Relaxed point defects in Ir3B2 (Fdd2)

Each is one defect in a periodic cell, named by the atoms that it adds and removes. Nearby atoms may have rearranged, and its site needn't be the most stable one. Unless it was free, the lattice is the bulk crystal's, which may come from another functional.

Ge in place of one Ir atom (B32GeIr47), relaxed in r2SCAN:
80
Lattice="-10.112 0 0 5.056 6.0423 -7.7756 -5.056 -6.0423 -7.7756" pbc="T T T"
Ir -5.056 0 -13.611
B -6.718 -0.97 -12.625
Ir -2.608 -0.997 -12.63
Ir -7.504 0.997 -12.63
B -3.394 0.97 -12.625
B -9.256 -2.053 -11.675
Ir -5.127 -2.033 -11.684
Ir 0 0 -11.677
Ir -4.985 2.033 -11.684
B -0.856 2.053 -11.675
Ir -2.533 -3.024 -10.677
Ir -7.654 -1.006 -10.695
B -1.658 -0.96 -10.691
B -8.454 0.96 -10.691
Ir -2.458 1.006 -10.695
Ir -7.579 3.024 -10.677
B -10.989 -3.991 -9.723
Ir -5.02 -4.017 -9.727
Ir -10.175 -2.02 -9.744
B -4.176 -2.031 -9.735
Ir -5.056 0 -9.715
B -5.936 2.031 -9.735
Ir 0.063 2.02 -9.744
Ir -5.092 4.017 -9.727
B 0.876 3.991 -9.723
Ir -12.626 -5.033 -8.755
B -6.722 -0.97 -8.752
Ir -2.581 -0.994 -8.759
Ir -7.531 0.994 -8.759
B -3.39 0.97 -8.752
Ir 2.514 5.033 -8.755
B -8.444 -5.097 -8.724
Ir -7.605 -3.049 -8.746
Ir -2.507 3.049 -8.746
B -1.668 5.097 -8.724
Ir -10.066 -4.026 -7.803
B -9.256 -2.054 -7.784
Ir -5.095 -2 -7.798
Ir 0 0 -7.775
Ir -5.017 2 -7.798
B -0.856 2.054 -7.784
Ir -0.046 4.026 -7.803
B -5.972 -3.88 -7.732
B -4.14 3.88 -7.732
B -13.481 -5.058 -6.761
Ir -7.49 -5.055 -6.788
Ir -12.642 -3.031 -6.788
Ir -7.645 -1.002 -6.826
B -1.66 -0.963 -6.805
B -8.452 0.963 -6.805
Ir -2.467 1.002 -6.826
Ir 2.53 3.031 -6.788
Ir -2.622 5.055 -6.788
B 3.369 5.058 -6.761
Ir -4.975 -4.025 -5.885
Ir -10.173 -2.02 -5.854
Ir 0.061 2.02 -5.854
Ir -5.137 4.025 -5.885
B -10.967 -3.99 -5.837
B -4.19 -2.044 -5.832
Ir -5.056 0 -5.823
B -5.922 2.044 -5.832
B 0.855 3.99 -5.837
B -6.72 -0.98 -4.863
Ir -2.594 -0.993 -4.881
Ir -7.518 0.993 -4.881
B -3.392 0.98 -4.863
Ir -7.57 -3.035 -4.85
Ir -2.542 3.035 -4.85
B -9.23 -2.043 -3.91
Ir -5.109 -2.018 -3.9
Ir 0 0 -3.886
Ir -5.003 2.018 -3.9
B -0.882 2.043 -3.91
Ir -7.644 -0.984 -2.921
B -1.665 -0.987 -2.95
B -8.447 0.987 -2.95
Ir -2.468 0.984 -2.921
Ir -5.056 0 -1.94
Ge 0 0 -0.408

Ge in place of one B atom (B31GeIr48), relaxed in r2SCAN:
80
Lattice="-10.112 0 0 5.056 6.0423 -7.7756 -5.056 -6.0423 -7.7756" pbc="T T T"
Ir -5.061 -0.002 -13.597
Ir -2.592 -0.994 -12.658
B -6.733 -0.949 -12.658
Ir -7.547 1.027 -12.716
B -3.407 0.97 -12.641
Ir -5.126 -2.012 -11.687
Ir -5.009 2.027 -11.673
B -9.249 -2.056 -11.648
Ir -10.118 -0.031 -11.613
B -0.897 2.022 -11.58
Ir -12.625 -3.022 -10.694
Ir -7.657 -0.967 -10.741
B -1.674 -0.975 -10.698
B -8.437 1.013 -10.741
Ir -2.495 0.995 -10.718
Ir 2.498 3.073 -10.719
Ir -4.983 -4.025 -9.753
B -4.184 -2.044 -9.764
B -10.955 -4.004 -9.705
Ir -10.183 -2.037 -9.716
Ir -5.074 0.021 -9.735
Ir 0.071 1.991 -9.677
B -5.944 2.066 -9.736
Ir -5.107 4.011 -9.73
B 0.888 3.961 -9.645
Ir -12.579 -5.051 -8.779
B -8.43 -5.076 -8.786
Ir -7.588 -3.007 -8.769
B -6.749 -0.953 -8.787
Ir -2.607 -0.991 -8.789
Ir -7.531 1.021 -8.788
B -3.421 0.979 -8.759
Ir -2.529 3.018 -8.752
Ir 2.478 5.049 -8.764
B -1.67 5.063 -8.757
Ir -5.172 -2.048 -7.895
Ir -9.981 -4.027 -7.781
B -5.943 -4.023 -7.824
B -9.222 -2.036 -7.795
Ir -10.104 -0.008 -7.761
Ir -5.016 2.035 -7.796
B -0.885 2.052 -7.751
B -4.188 3.982 -7.776
Ir -0.077 4.016 -7.763
Ir -5.059 6.026 -7.777
Ir -12.43 -3.072 -6.964
B -13.528 -5.052 -6.839
Ir -7.548 -5.047 -6.832
Ir -7.63 -0.974 -6.836
B -1.63 -0.954 -6.847
B -8.447 0.983 -6.817
Ir -2.49 0.997 -6.832
Ir 2.512 3.028 -6.809
Ir -2.596 5.045 -6.834
B 3.385 5.072 -6.809
Ir -5.142 -4.211 -5.804
B -10.925 -3.989 -5.831
Ge -4.105 -2.125 -5.776
Ir -10.096 -2.022 -5.842
Ir -5.089 0.105 -5.804
Ir 0.059 2.022 -5.838
B -5.941 2.102 -5.818
Ir -5.116 4.029 -5.838
B 0.866 3.988 -5.827
Ir -7.605 -3.013 -4.873
B -6.718 -0.979 -4.88
Ir -7.516 1.001 -4.883
B -3.37 0.976 -4.869
Ir -2.529 3.031 -4.858
Ir -2.36 -0.9 -4.842
B -9.239 -2.06 -3.877
Ir -10.044 0.012 -3.882
Ir -4.988 2.029 -3.888
B -0.861 2.061 -3.893
Ir -5.232 -2.052 -3.728
Ir -7.645 -1.001 -2.937
B -1.593 -0.93 -2.869
B -8.415 0.987 -2.925
Ir -2.46 1.015 -2.934
Ir -5.065 -0.001 -1.915
